Relaxed structures: Pm-3n V3Ge(100) on I-43d Bi4Si3O12(100)

5 cells of V3Ge(100) on 1 of Bi4Si3O12(100), with [012] along [001]; the film is strained by −3.2% and −3.2% in the plane and +2.6% along its normal. The learned potential PET-MAD placed the film on the substrate, for up to three pairs of terminations. DFT then relaxed up to 6 Å on each side of the interface, with the rest of the substrate held and the rest of the film rigid, and the same atoms of each slab alone.

The interface (32 Bi, 25 Ge, 96 O, 24 Si and 75 V atoms), relaxed in r2SCAN+rVV10:
252
Lattice="10.2388 0 0 0 10.2388 0 0 0 46.08" pbc="T T F"
O 5.059 0.026 6.632
O 3.492 2.33 6.591
Si 4.612 1.431 7.293
O 4.052 5.006 7.739
O 1.182 4.825 7.856
Bi 3.845 8.925 7.859
O 5.817 2.278 8.047
Bi 1.823 2.095 8.105
O 9.797 1.547 8.491
Si 2.65 5.071 8.536
O 5.632 8.186 8.499
O 3.74 0.775 8.601
Bi 5.773 4.239 8.848
O 8.189 3.725 8.852
Bi 9.572 5.408 9.229
O 7.503 6.41 9.177
O 2.654 6.431 9.406
Si 9.009 2.445 9.528
O 2.712 3.661 9.491
Si 6.514 7.585 9.704
O 3.141 9.016 10.115
O 1.729 1.225 10.289
O 7.296 8.872 10.394
Bi 5.981 0.85 10.539
O 8.119 1.488 10.521
O 10.002 3.43 10.509
Bi 9.396 9.433 10.598
O 5.53 6.952 10.871
Si 2.539 0.011 10.999
O 5.628 3.016 10.975
O 9.674 7.285 11.034
Bi 3.343 6.974 11.333
Bi 1.866 3.362 11.504
O 1.183 5.471 11.636
O 3.84 4.78 11.765
O 3.794 0.629 11.867
O 1.363 9.544 11.921
Si 5.085 3.884 12.268
Si 0.015 6.396 12.271
O 6.462 0.614 12.65
O 8.897 9.624 12.65
O 6.337 4.734 12.879
O 9.021 5.505 12.879
Bi 8.508 3.389 13.094
Bi 6.85 6.85 13.094
Si 7.679 0 13.544
O 4.505 2.945 13.482
O 0.614 7.294 13.482
O 0.386 3.174 13.607
O 4.734 7.065 13.607
Bi 4.29 0.829 13.995
Bi 0.829 9.409 13.995
O 2.174 1.342 14.21
O 2.945 8.897 14.21
O 8.293 1.218 14.439
O 7.065 9.021 14.439
Si 1.28 2.56 14.824
Si 3.84 7.679 14.824
O 8.293 3.902 15.21
O 7.065 6.337 15.21
O 2.174 3.777 15.438
O 2.945 6.462 15.438
Bi 4.29 4.29 15.653
Bi 0.829 5.949 15.653
O 0.386 1.945 16.042
O 4.734 8.293 16.042
Si 7.679 5.119 16.104
O 4.505 2.174 16.166
O 0.614 8.065 16.166
Bi 8.508 1.73 16.555
Bi 6.85 8.508 16.555
O 6.337 0.386 16.77
O 9.021 9.853 16.77
O 6.462 4.505 16.998
O 8.897 5.734 16.998
Si 5.119 1.28 17.384
Si 0 8.959 17.384
O 3.777 4.505 17.769
O 1.342 5.734 17.769
O 3.902 0.386 17.998
O 1.218 9.853 17.998
Bi 1.73 1.73 18.213
Bi 3.389 8.508 18.213
O 5.734 2.174 18.601
O 9.624 8.065 18.601
O 9.853 1.945 18.726
Si 2.56 5.119 18.664
O 5.505 8.293 18.726
Bi 5.949 4.29 19.114
Bi 9.409 5.949 19.114
O 8.065 3.777 19.329
O 7.294 6.462 19.329
O 1.945 3.902 19.558
O 3.174 6.337 19.558
Si 8.959 2.56 19.943
Si 6.399 7.679 19.943
O 1.945 1.218 20.329
O 3.174 9.021 20.329
O 8.065 1.342 20.558
O 7.294 8.897 20.558
Bi 5.949 0.829 20.773
Bi 9.409 9.409 20.773
Si 2.56 0 21.223
O 9.853 3.174 21.161
O 5.505 7.065 21.161
O 5.734 2.945 21.286
O 9.624 7.294 21.286
Bi 1.73 3.389 21.674
Bi 3.389 6.85 21.674
O 3.902 4.734 21.889
O 1.218 5.505 21.889
O 1.298 9.665 22.073
O 3.709 0.621 22.183
Si 10.215 6.392 22.454
Si 5.118 3.821 22.558
O 8.894 9.571 22.823
O 6.38 0.505 22.897
O 6.338 4.623 23.275
O 9.212 5.491 23.367
Bi 8.487 3.241 23.562
O 0.544 7.381 23.616
O 4.373 2.879 23.658
Si 7.684 10.19 23.745
Bi 6.835 6.905 23.92
Bi 4.262 0.883 24.214
O 2.846 8.917 24.232
Bi 0.747 9.535 24.157
O 0.46 3.334 24.392
O 4.845 7.303 24.429
O 8.345 1.208 24.518
O 7.215 8.97 24.698
O 2.593 6.205 24.901
O 2.199 1.408 24.985
Si 3.391 7.625 25.049
Bi 0.568 5.858 25.291
Si 1.203 2.527 25.609
O 8.222 3.773 25.59
O 0.733 7.997 25.97
O 7.23 6.242 26.073
O 0.189 1.705 26.64
O 1.812 3.658 26.647
Si 7.405 4.7 26.57
O 3.407 8.072 26.651
O 5.966 4.033 27.048
Bi 7.14 1.435 27.18
O 9.246 9.565 27.255
Bi 4.292 5.645 27.395
Si 0.14 8.44 27.36
Bi 6.157 8.816 27.38
O 8.321 4.922 27.948
V 9.646 0.946 28.012
O 9.736 7.075 27.994
O 1.38 9.154 28.244
V 1.977 4.183 28.437
V 3.334 8.535 28.441
V 7.751 6.735 28.479
V 5.253 2.939 28.557
V 1.698 0.383 29.776
Ge 4.296 0.492 29.756
V 7.932 2.479 29.812
V 8.942 4.662 29.793
Ge 2.355 6.567 29.844
V 6.9 0.522 29.901
Ge 0.271 2.589 29.855
V 9.979 6.617 29.896
V 4.933 6.789 29.868
V 2.789 2.508 30.028
V 3.882 4.538 30.007
Ge 6.402 4.617 30.056
V 0.86 8.626 30.116
V 5.863 8.678 30.097
Ge 8.453 8.731 30.069
V 9.477 0.526 30.952
V 5.395 2.502 30.982
V 1.249 4.607 30.97
V 7.433 6.663 31.005
V 3.305 8.676 31.049
V 1.245 2.039 32.246
V 5.327 0.001 32.281
V 3.341 0.962 32.258
Ge 7.428 1.511 32.281
V 9.503 3.019 32.269
Ge 3.323 3.552 32.332
V 7.423 4.075 32.318
V 5.381 5.07 32.334
Ge 9.459 5.591 32.279
V 3.303 6.132 32.264
V 1.304 7.101 32.312
V 9.464 8.152 32.348
Ge 1.262 9.714 32.344
Ge 5.364 7.636 32.36
V 7.424 9.183 32.352
V 9.445 0.473 33.472
V 5.377 2.516 33.486
V 1.263 4.56 33.474
V 7.429 6.605 33.49
V 3.311 8.671 33.508
V 1.771 0.447 34.708
Ge 4.344 0.472 34.706
V 6.918 0.499 34.704
Ge 0.248 2.52 34.706
V 2.823 2.547 34.704
V 7.915 2.494 34.708
V 3.819 4.542 34.708
Ge 6.392 4.568 34.706
V 8.966 4.595 34.704
Ge 2.296 6.616 34.706
V 4.871 6.642 34.704
V 9.962 6.59 34.708
V 5.867 8.638 34.708
V 0.775 8.69 34.704
Ge 8.439 8.663 34.706
V 9.464 0.473 35.925
V 5.369 2.521 35.925
V 1.273 4.568 35.925
V 7.416 6.616 35.925
V 3.321 8.664 35.925
V 3.339 0.974 37.116
Ge 7.416 1.495 37.056
V 1.254 2.017 37.111
V 9.482 3.022 37.116
Ge 3.321 3.543 37.056
V 7.397 4.065 37.111
V 5.387 5.069 37.116
Ge 9.464 5.591 37.056
V 3.301 6.112 37.111
V 1.291 7.117 37.116
Ge 5.368 7.638 37.056
V 9.445 8.16 37.111
V 7.435 9.165 37.116
Ge 1.273 9.686 37.056
V 5.349 10.208 37.111
V 9.466 0.472 38.392
V 5.371 2.52 38.392
V 1.275 4.568 38.392
V 7.418 6.615 38.392
V 3.323 8.663 38.392
V 1.722 0.345 39.429
V 6.971 0.603 39.435
V 7.865 2.393 39.429
V 2.876 2.651 39.435
V 3.77 4.441 39.429
V 9.019 4.699 39.435
V 9.913 6.489 39.429
V 4.923 6.746 39.435
V 5.818 8.536 39.429
V 0.828 8.794 39.435
Ge 4.348 0.47 39.505
Ge 0.252 2.518 39.505
Ge 6.395 4.566 39.505
Ge 2.3 6.613 39.505
Ge 8.443 8.661 39.505

The strained slab of Pm-3n V3Ge(100) alone (25 Ge and 75 V atoms), relaxed in r2SCAN+rVV10:
100
Lattice="10.2388 0 0 0 10.2388 0 0 0 24" pbc="T T F"
V 9.441 0.491 6.626
V 5.308 2.565 6.626
V 1.273 4.567 6.627
V 7.377 6.656 6.626
V 3.308 8.677 6.626
Ge 4.318 0.496 7.715
Ge 0.218 2.54 7.718
Ge 6.367 4.595 7.708
Ge 2.271 6.635 7.707
Ge 8.417 8.688 7.72
V 1.723 0.433 7.811
V 6.913 0.559 7.809
V 7.864 2.49 7.811
V 2.809 2.586 7.81
V 3.774 4.541 7.809
V 8.959 4.651 7.811
V 9.917 6.577 7.81
V 4.865 6.695 7.807
V 5.826 8.643 7.811
V 0.77 8.736 7.813
V 9.436 0.495 8.874
V 5.348 2.544 8.866
V 1.24 4.591 8.868
V 7.395 6.638 8.87
V 3.29 8.685 8.867
V 5.322 0.003 10.158
V 3.314 0.989 10.159
Ge 7.391 1.52 10.194
V 1.231 2.048 10.156
V 9.453 3.037 10.159
Ge 3.295 3.567 10.185
V 7.369 4.1 10.154
V 5.36 5.086 10.156
Ge 9.438 5.615 10.197
V 3.277 6.145 10.156
V 1.269 7.13 10.155
Ge 5.343 7.664 10.187
V 9.423 8.192 10.159
V 7.405 9.183 10.157
Ge 1.246 9.71 10.194
V 9.438 0.495 11.376
V 5.34 2.544 11.375
V 1.25 4.588 11.375
V 7.387 6.64 11.376
V 3.296 8.685 11.375
V 1.745 0.469 12.571
Ge 4.317 0.495 12.569
V 6.892 0.521 12.568
Ge 0.222 2.542 12.569
V 7.888 2.517 12.571
V 2.796 2.569 12.568
V 3.793 4.565 12.571
Ge 6.365 4.59 12.569
V 8.94 4.617 12.568
Ge 2.27 6.638 12.569
V 9.936 6.612 12.571
V 4.844 6.665 12.568
V 0.749 8.713 12.568
V 5.84 8.66 12.571
Ge 8.413 8.686 12.569
V 9.437 0.495 13.788
V 5.342 2.543 13.788
V 1.246 4.591 13.788
V 7.39 6.638 13.788
V 3.294 8.686 13.788
Ge 7.389 1.518 14.919
Ge 3.294 3.565 14.919
Ge 9.437 5.613 14.919
Ge 5.342 7.661 14.919
Ge 1.246 9.709 14.919
V 3.312 0.996 14.979
V 1.227 2.039 14.974
V 9.456 3.044 14.979
V 7.37 4.087 14.974
V 5.36 5.092 14.979
V 3.275 6.135 14.974
V 1.265 7.14 14.979
V 9.418 8.182 14.974
V 7.408 9.187 14.979
V 5.322 10.23 14.974
V 9.44 0.494 16.256
V 5.344 2.542 16.256
V 1.249 4.59 16.256
V 7.392 6.638 16.256
V 3.296 8.686 16.256
V 1.696 0.368 17.292
V 6.945 0.625 17.299
V 7.839 2.415 17.292
V 2.849 2.673 17.299
V 3.743 4.463 17.292
V 8.992 4.721 17.299
V 9.887 6.511 17.292
V 4.897 6.769 17.299
V 5.791 8.559 17.292
V 0.801 8.816 17.299
Ge 4.321 0.492 17.369
Ge 0.225 2.54 17.369
Ge 6.369 4.588 17.369
Ge 2.273 6.636 17.369
Ge 8.416 8.684 17.369

The interface (32 Bi, 25 Ge, 96 O, 24 Si and 75 V atoms), relaxed in r2SCAN+rVV10:
252
Lattice="10.2388 0 0 0 10.2388 0 0 0 48" pbc="T T F"
O 3.492 2.33 7.318
O 5.059 0.026 7.358
Si 4.612 1.431 8.019
O 4.052 5.006 8.466
O 1.182 4.825 8.583
Bi 3.845 8.925 8.586
Bi 1.823 2.095 8.832
O 5.817 2.278 8.774
O 9.797 1.547 9.218
O 5.632 8.186 9.226
O 3.74 0.775 9.327
Si 2.65 5.071 9.263
O 8.189 3.725 9.579
Bi 5.773 4.239 9.574
O 7.503 6.41 9.904
Bi 9.572 5.408 9.956
O 2.654 6.431 10.133
O 2.712 3.661 10.218
Si 9.009 2.445 10.254
Si 6.514 7.585 10.431
O 3.141 9.016 10.842
O 1.729 1.225 11.015
O 7.296 8.872 11.121
O 8.119 1.488 11.247
O 10.002 3.43 11.236
Bi 5.981 0.85 11.265
Bi 9.396 9.433 11.325
O 5.53 6.952 11.598
Si 2.539 0.011 11.726
O 5.628 3.016 11.701
O 9.674 7.285 11.76
Bi 3.343 6.974 12.06
Bi 1.866 3.362 12.23
O 1.183 5.471 12.363
O 3.84 4.78 12.492
O 3.794 0.629 12.594
O 1.363 9.544 12.648
Si 5.085 3.884 12.995
Si 0.015 6.396 12.998
O 6.462 0.614 13.376
O 8.897 9.624 13.376
O 6.337 4.734 13.605
O 9.021 5.505 13.605
Bi 8.508 3.389 13.82
Bi 6.85 6.85 13.82
O 4.505 2.945 14.209
O 0.614 7.294 14.209
Si 7.679 0 14.271
O 0.386 3.174 14.333
O 4.734 7.065 14.333
Bi 4.29 0.829 14.721
Bi 0.829 9.409 14.721
O 2.174 1.342 14.936
O 2.945 8.897 14.936
O 8.293 1.218 15.165
O 7.065 9.021 15.165
Si 1.28 2.56 15.551
Si 3.84 7.679 15.551
O 8.293 3.902 15.936
O 7.065 6.337 15.936
O 2.174 3.777 16.165
O 2.945 6.462 16.165
Bi 4.29 4.29 16.38
Bi 0.829 5.949 16.38
O 0.386 1.945 16.768
Si 7.679 5.119 16.831
O 4.734 8.293 16.768
O 4.505 2.174 16.893
O 0.614 8.065 16.893
Bi 8.508 1.73 17.281
Bi 6.85 8.508 17.281
O 6.337 0.386 17.496
O 9.021 9.853 17.496
O 6.462 4.505 17.725
O 8.897 5.734 17.725
Si 5.119 1.28 18.11
Si 0 8.959 18.11
O 3.777 4.505 18.496
O 1.342 5.734 18.496
O 3.902 0.386 18.725
O 1.218 9.853 18.725
Bi 1.73 1.73 18.94
Bi 3.389 8.508 18.94
O 5.734 2.174 19.328
O 9.624 8.065 19.328
Si 2.56 5.119 19.39
O 9.853 1.945 19.453
O 5.505 8.293 19.453
Bi 5.949 4.29 19.841
Bi 9.409 5.949 19.841
O 8.065 3.777 20.056
O 7.294 6.462 20.056
O 1.945 3.902 20.285
O 3.174 6.337 20.285
Si 8.959 2.56 20.67
Si 6.399 7.679 20.67
O 1.945 1.218 21.056
O 3.174 9.021 21.056
O 8.065 1.342 21.284
O 7.294 8.897 21.284
Bi 5.949 0.829 21.5
Bi 9.409 9.409 21.5
O 9.853 3.174 21.888
O 5.505 7.065 21.888
Si 2.56 0 21.95
O 5.734 2.945 22.012
O 9.624 7.294 22.012
Bi 1.73 3.389 22.401
Bi 3.389 6.85 22.401
O 3.902 4.734 22.616
O 1.218 5.505 22.616
O 1.375 9.592 22.834
O 3.781 0.575 22.856
Si 0.008 6.422 23.239
Si 5.102 3.803 23.269
O 6.355 0.431 23.572
O 8.985 9.901 23.562
O 9 5.554 23.868
Bi 8.598 3.465 24.049
O 6.306 4.622 23.989
O 4.409 2.865 24.39
O 0.642 7.322 24.401
Si 7.659 10.205 24.433
O 0.456 3.209 24.535
Bi 6.774 6.76 24.595
Bi 4.295 0.843 24.888
Bi 0.873 9.361 24.948
O 2.237 1.371 25.16
O 2.972 8.767 25.261
O 7.296 8.879 25.279
O 7.917 1.305 25.356
Si 1.249 2.496 25.785
O 5.124 7.459 25.972
Si 3.605 7.822 26.425
O 8.703 3.829 26.539
O 7.354 6.08 26.529
O 1.98 3.682 26.634
O 0.24 1.598 26.673
O 2.869 6.38 26.707
Bi 0.788 5.748 26.943
O 0.714 8.05 26.982
Bi 4.033 4.37 27.329
O 8.732 9.58 27.329
Bi 8.543 1.658 27.358
Si 7.695 4.787 27.406
Bi 6.382 9.087 27.512
O 3.792 8.706 27.816
O 6.51 3.756 27.909
Si 10.01 8.857 27.972
O 0.627 10.066 28.684
O 8.388 5.403 28.825
O 9.521 7.735 29.093
V 6.006 3.075 29.655
V 3.891 8.988 29.669
Ge 3.879 1.438 29.921
V 10.083 5.956 29.884
Ge 10.118 3.383 29.997
V 1.883 4.952 29.976
V 7.887 7.046 29.951
V 10.056 0.881 30.113
V 7.984 1.956 30.117
V 3.865 3.974 30.11
Ge 5.786 5.609 30.091
Ge 1.891 7.494 30.127
V 5.881 8.11 30.136
V 1.912 10.082 30.106
Ge 7.891 9.697 30.191
V 7.969 4.529 30.805
V 5.855 0.426 31.027
V 9.979 8.516 31.029
V 1.857 2.37 31.063
V 3.834 6.532 31.14
Ge 8.97 6.504 32.317
Ge 0.779 0.365 32.418
V 3.378 0.409 32.381
V 4.345 2.395 32.377
Ge 6.915 2.459 32.356
V 9.496 2.468 32.363
V 0.249 4.462 32.365
Ge 2.826 4.467 32.419
V 5.414 4.508 32.394
V 1.296 6.527 32.402
V 6.414 6.51 32.41
V 2.314 8.559 32.44
Ge 4.884 8.576 32.418
V 7.466 8.577 32.409
V 8.44 0.396 32.462
V 7.965 4.483 33.518
V 10.002 8.545 33.543
V 5.911 0.389 33.559
V 1.828 2.411 33.579
V 3.866 6.517 33.584
V 10.013 0.879 34.776
Ge 3.866 1.401 34.794
V 7.944 1.943 34.782
V 5.932 2.918 34.751
Ge 10.006 3.454 34.779
V 3.865 3.971 34.776
V 1.819 4.97 34.772
Ge 5.918 5.495 34.799
V 9.98 6.028 34.757
V 7.979 7.006 34.755
Ge 1.81 7.545 34.806
V 5.904 8.075 34.8
V 3.876 9.061 34.766
Ge 7.96 9.591 34.808
V 1.801 10.125 34.778
V 5.912 0.383 35.978
V 1.816 2.431 35.978
V 7.96 4.479 35.978
V 3.864 6.527 35.978
V 10.007 8.574 35.978
Ge 0.793 0.382 37.151
V 3.368 0.411 37.204
V 8.459 0.355 37.206
V 4.363 2.403 37.206
Ge 6.937 2.43 37.151
V 9.511 2.459 37.204
V 0.268 4.451 37.206
Ge 2.841 4.478 37.151
V 5.415 4.507 37.204
V 6.411 6.498 37.206
Ge 8.984 6.526 37.151
V 1.32 6.555 37.204
V 2.316 8.546 37.206
Ge 4.889 8.573 37.151
V 7.463 8.602 37.204
V 5.912 0.383 38.486
V 1.816 2.431 38.486
V 7.96 4.478 38.486
V 3.864 6.526 38.486
V 10.007 8.574 38.486
V 10.081 0.853 39.545
V 5.985 2.901 39.545
V 1.89 4.949 39.545
V 8.033 6.997 39.545
V 3.937 9.044 39.545
V 7.879 1.956 39.554
V 3.784 4.004 39.554
V 9.927 6.051 39.554
V 5.831 8.099 39.554
V 1.736 10.147 39.554
Ge 3.862 1.403 39.697
Ge 10.006 3.451 39.697
Ge 5.91 5.499 39.697
Ge 1.815 7.547 39.697
Ge 7.958 9.594 39.697
V 5.911 0.376 40.721
V 1.816 2.424 40.721
V 7.959 4.471 40.721
V 3.863 6.519 40.721
V 10.007 8.567 40.721

The strained slab of Pm-3n V3Ge(100) alone (25 Ge and 75 V atoms), relaxed in r2SCAN+rVV10:
100
Lattice="10.2388 0 0 0 10.2388 0 0 0 24" pbc="T T F"
Ge 3.855 1.399 6.559
Ge 9.998 3.446 6.559
Ge 5.903 5.494 6.559
Ge 1.807 7.542 6.559
Ge 7.95 9.59 6.559
V 10.069 0.849 6.761
V 7.879 1.948 6.761
V 5.974 2.897 6.761
V 3.784 3.996 6.761
V 1.878 4.945 6.761
V 9.927 6.043 6.76
V 8.021 6.993 6.761
V 5.831 8.091 6.76
V 3.926 9.04 6.76
V 1.736 10.139 6.761
V 5.903 0.375 7.678
V 1.807 2.423 7.678
V 7.95 4.471 7.678
V 3.855 6.518 7.678
V 9.998 8.566 7.678
V 3.366 0.394 9.011
V 8.439 0.355 9.011
V 4.344 2.403 9.011
V 9.509 2.442 9.011
V 0.248 4.451 9.011
V 5.413 4.49 9.011
V 1.318 6.538 9.011
V 6.392 6.499 9.011
V 2.296 8.547 9.011
V 7.461 8.585 9.011
Ge 0.783 0.375 9.093
Ge 6.927 2.423 9.094
Ge 2.831 4.471 9.094
Ge 8.974 6.518 9.094
Ge 4.879 8.566 9.094
V 5.903 0.375 10.231
V 1.807 2.423 10.231
V 7.95 4.471 10.231
V 3.855 6.518 10.231
V 9.998 8.566 10.231
V 10.007 0.869 11.426
Ge 3.855 1.399 11.424
V 7.942 1.93 11.426
V 5.911 2.917 11.426
Ge 9.998 3.447 11.424
V 3.846 3.977 11.426
V 1.816 4.964 11.426
Ge 5.903 5.495 11.424
V 9.99 6.025 11.426
V 7.959 7.012 11.426
Ge 1.807 7.543 11.424
V 5.894 8.073 11.426
V 3.864 9.06 11.426
Ge 7.95 9.59 11.424
V 1.799 10.121 11.426
V 5.902 0.374 12.62
V 1.806 2.422 12.62
V 7.95 4.47 12.62
V 3.854 6.518 12.62
V 9.997 8.565 12.62
V 8.449 0.346 13.848
Ge 0.783 0.373 13.792
V 3.357 0.402 13.845
V 4.353 2.394 13.848
Ge 6.927 2.421 13.792
V 9.501 2.45 13.845
V 0.258 4.442 13.848
Ge 2.831 4.469 13.792
V 5.405 4.498 13.845
V 1.31 6.545 13.845
V 6.401 6.489 13.848
Ge 8.974 6.516 13.792
V 2.306 8.537 13.848
Ge 4.879 8.564 13.792
V 7.453 8.593 13.845
V 5.902 0.374 15.128
V 1.806 2.422 15.128
V 7.95 4.469 15.128
V 3.854 6.517 15.128
V 9.997 8.565 15.128
V 10.071 0.844 16.186
V 7.869 1.947 16.195
V 5.975 2.892 16.186
V 3.774 3.994 16.195
V 1.88 4.94 16.186
V 9.917 6.042 16.195
V 8.023 6.987 16.186
V 5.821 8.09 16.195
V 3.927 9.035 16.186
V 1.726 10.138 16.195
Ge 3.853 1.394 16.339
Ge 9.996 3.442 16.339
Ge 5.9 5.49 16.339
Ge 1.805 7.537 16.339
Ge 7.948 9.585 16.339
V 5.901 0.367 17.362
V 1.806 2.414 17.362
V 7.949 4.462 17.362
V 3.853 6.51 17.362
V 9.997 8.558 17.362
